Relaxed surfaces of HfPb3O8 (P2)

Miller indices refer to the conventional cell with roughly a = 5.0 Å, b = 5.9 Å, c = 5.4 Å, beta = 90.2°. A slab's termination, or an adsorbate's site, needn't be the most stable one. Unless it was free, the lattice is the bulk crystal's, which may come from another functional.

A (100) slab (6 Hf, 48 O and 18 Pb atoms), relaxed in r2SCAN+rVV10:
72
Lattice="5.3654 0 0 0 11.7071 0 0 0 30.0613" pbc="T T F"
Pb 4.969 6.963 7.414
Pb 2.658 9.937 7.416
O 0.83 9.639 8.506
O 3.581 8.263 8.569
O 0.929 0.982 8.741
O 0.65 3.237 8.679
O 3.928 5.462 8.771
O 1.043 6.268 8.89
O 3.687 11.246 8.895
O 0.069 2.018 9.048
Hf 0.03 4.799 10.012
Pb 2.732 6.916 9.972
Hf 5.307 10.544 9.974
Pb 2.713 1.052 10.125
O 1.611 11.137 11.096
O 4.474 0.517 11.184
O 1.697 5.307 11.167
O 4.429 6.335 11.212
O 1.682 2.46 11.346
O 4.376 3.511 11.264
O 1.677 8.267 11.273
O 4.393 9.32 11.265
Pb 5.342 1.906 12.531
Pb 2.683 4.064 12.538
Pb 0.005 7.681 12.522
Pb 2.648 9.848 12.472
O 3.592 2.407 13.682
O 0.889 3.566 13.709
O 3.623 8.25 13.674
O 0.877 9.395 13.659
O 0.883 0.545 13.882
O 3.707 5.278 13.943
O 0.936 6.388 13.938
O 3.636 11.131 13.856
Pb 2.624 1.07 15.015
Pb 2.688 6.924 15.046
Hf 5.306 10.619 14.98
Hf 0.007 4.765 15.082
O 4.377 0.535 16.123
O 1.605 11.131 16.118
O 1.677 5.278 16.206
O 4.429 6.399 16.179
O 1.69 2.396 16.387
O 4.436 3.541 16.402
O 1.72 8.26 16.379
O 4.423 9.42 16.352
Pb 5.307 1.828 17.539
Pb 5.336 7.759 17.53
Pb 2.63 9.918 17.524
Pb 2.665 3.995 17.589
O 3.631 8.313 18.716
O 0.883 0.481 18.85
O 3.636 2.413 18.788
O 0.919 3.466 18.796
O 0.936 9.364 18.797
O 0.839 6.37 18.877
O 3.616 11.16 18.894
O 3.702 5.284 18.965
Pb 2.599 6.905 19.937
Hf 5.283 10.653 20.05
Pb 2.581 1.062 20.089
Hf 0.005 4.69 20.087
O 5.244 7.872 21.013
O 4.27 0.415 21.172
O 1.626 5.393 21.166
O 4.383 6.836 21.32
O 1.385 11.315 21.29
O 4.663 9.091 21.382
O 1.732 2.409 21.493
O 4.483 3.786 21.556
Pb 0.344 1.11 22.647
Pb 2.654 4.084 22.645

A (100) slab (3 Hf, 24 O and 9 Pb atoms), relaxed in r2SCAN+rVV10 with the first 16 atoms held:
36
Lattice="5.3654 0 0 0 5.8536 0 0 0 29.8604" pbc="T T F"
O 3.627 2.39 12.32
O 0.902 3.529 12.317
O 0.908 0.517 12.52
O 3.678 5.275 12.52
Pb 2.656 1.058 13.651
Hf 5.339 4.74 13.651
O 4.405 0.517 14.782
O 1.634 5.275 14.782
O 1.685 2.39 14.982
O 4.411 3.529 14.985
Pb 5.326 1.841 16.161
Pb 2.643 4.012 16.161
O 3.601 2.39 17.34
O 0.875 3.529 17.337
O 0.881 0.517 17.541
O 3.652 5.275 17.541
O 0.765 0.528 7.574
O 3.584 5.257 7.59
Pb 2.514 0.871 8.597
Hf 5.183 5.022 8.713
O 4.305 0.535 9.902
O 1.722 2.383 9.863
O 4.438 3.474 9.899
O 1.569 5.236 9.883
Pb 0.012 1.883 11.149
Pb 2.692 3.983 11.13
Pb 2.644 1.024 18.679
Hf 5.337 4.778 18.663
O 4.408 0.554 19.826
O 1.538 2.355 19.886
O 1.617 5.265 19.858
O 4.287 3.626 19.96
Pb 5.192 2.031 21.168
Pb 2.515 3.805 21.176
O 3.466 2.24 22.272
O 0.822 3.516 22.331

A (111) slab (4 Hf, 32 O and 12 Pb atoms), relaxed in r2SCAN+rVV10 with the first 20 atoms held:
48
Lattice="7.3673 0 0 3.4405 6.9016 0 0 0 26.7071" pbc="T T F"
O 1.588 3.175 11.046
O 5.779 2.811 11.629
Pb 3.684 3.403 11.593
Pb 5.404 6.83 11.579
Pb 5.647 0.593 11.994
O 3.581 1.225 12.02
Hf 7.367 4.02 11.979
O 7.713 0.893 12.55
O 8.821 5.505 12.681
O 5.913 5.302 13.005
O 3.482 3.575 13.702
O 7.812 3.436 13.924
O 5.515 1.238 14.147
O 2.338 0.874 14.73
Pb 7.61 1.466 14.694
Pb 9.331 4.893 14.68
Hf 3.927 2.083 15.08
Pb 5.647 5.557 15.095
O 3.581 6.189 15.121
O 7.713 5.858 15.651
O 6.893 0.492 7.524
O 3.794 0.437 7.67
O 5.056 5.155 7.895
O 9.177 4.684 8.344
Pb 5.378 1.635 8.427
Pb 7.038 5.412 8.462
O 6.969 3.146 8.619
Hf 3.474 5.937 8.774
Pb 1.651 2.572 8.957
O 3.776 2.81 9.328
O 1.432 0.571 9.578
O 5.888 0.236 9.956
O 6.901 5.468 10.589
O 3.896 5.352 10.791
O 5.344 3.594 15.873
O 2.438 3.373 16.091
O 7.351 1.705 16.726
O 4.269 1.526 17.044
O 5.521 6.261 17.332
Pb 7.637 6.421 17.737
Pb 5.724 3.049 17.981
O 9.676 5.855 18.006
Hf 0.435 0.455 18.161
Pb 2.221 3.579 18.207
O 7.487 4.312 18.376
O 4.134 4.036 18.919
O 1.797 1.682 18.951
O 6.27 1.404 19.112

A (100) slab (8 Hf, 64 O and 24 Pb atoms), relaxed in r2SCAN+rVV10 with the first 28 atoms held:
96
Lattice="5.3654 0 0 0 11.7071 0 0 0 35.0817" pbc="T T F"
Pb 2.656 1.058 15.031
Hf 5.339 4.74 15.031
Pb 2.656 6.911 15.031
Hf 5.339 10.594 15.031
O 4.405 0.517 16.161
O 1.634 5.275 16.161
O 4.405 6.371 16.161
O 1.634 11.129 16.161
O 1.685 2.39 16.362
O 4.411 3.529 16.365
O 1.685 8.244 16.362
O 4.411 9.383 16.365
Pb 5.326 1.841 17.541
Pb 2.643 4.012 17.541
Pb 5.326 7.694 17.541
Pb 2.643 9.865 17.541
O 3.601 2.39 18.72
O 0.875 3.529 18.717
O 3.601 8.244 18.72
O 0.875 9.383 18.717
O 0.881 0.517 18.921
O 3.652 5.275 18.921
O 0.881 6.371 18.921
O 3.652 11.129 18.921
Pb 2.63 1.058 20.051
Hf 5.312 4.74 20.051
Pb 2.63 6.911 20.051
Hf 5.312 10.594 20.051
Pb 4.956 6.934 7.4
Pb 2.664 9.923 7.416
O 0.838 9.627 8.51
O 3.58 8.243 8.559
O 0.938 0.958 8.742
O 0.653 3.213 8.679
O 3.916 5.442 8.76
O 1.032 6.255 8.879
O 3.7 11.226 8.9
O 0.078 1.995 9.052
Hf 0.018 4.785 10.001
Pb 2.72 6.905 9.966
Hf 5.321 10.525 9.983
Pb 2.728 1.03 10.123
O 1.692 5.285 11.148
O 1.621 11.126 11.108
O 4.481 0.491 11.193
O 4.422 6.321 11.197
O 1.688 2.425 11.344
O 4.382 3.481 11.254
O 1.674 8.265 11.27
O 4.389 9.309 11.27
Pb 5.356 1.867 12.541
Pb 2.684 4.038 12.511
Pb 5.362 7.677 12.508
Pb 2.651 9.844 12.495
O 3.609 2.394 13.684
O 0.893 3.545 13.685
O 3.61 8.227 13.666
O 0.877 9.383 13.673
O 0.906 0.522 13.906
O 3.68 5.27 13.915
O 0.912 6.371 13.907
O 3.665 11.109 13.891
O 4.374 0.518 21.174
O 1.621 5.256 21.191
O 4.38 6.376 21.175
O 1.606 11.123 21.166
O 1.676 2.373 21.415
O 4.409 3.53 21.408
O 1.677 8.247 21.398
O 4.393 9.399 21.397
Pb 5.296 7.721 22.541
Pb 5.29 1.823 22.573
Pb 2.635 3.99 22.587
Pb 2.602 9.891 22.571
O 3.598 8.279 23.738
O 3.612 2.412 23.812
O 0.897 3.455 23.812
O 0.904 9.334 23.828
O 0.864 0.468 23.884
O 0.805 6.345 23.888
O 3.594 11.138 23.934
O 3.665 5.272 23.974
Pb 2.558 6.884 24.959
Pb 2.566 1.051 25.116
Hf 5.33 4.671 25.099
Hf 5.268 10.638 25.08
O 5.208 7.848 26.029
O 4.254 0.402 26.203
O 1.586 5.372 26.182
O 4.348 6.811 26.34
O 1.37 11.295 26.322
O 4.633 9.067 26.403
O 1.706 2.389 26.523
O 4.448 3.773 26.572
Pb 0.33 1.08 27.682
Pb 2.622 4.069 27.665
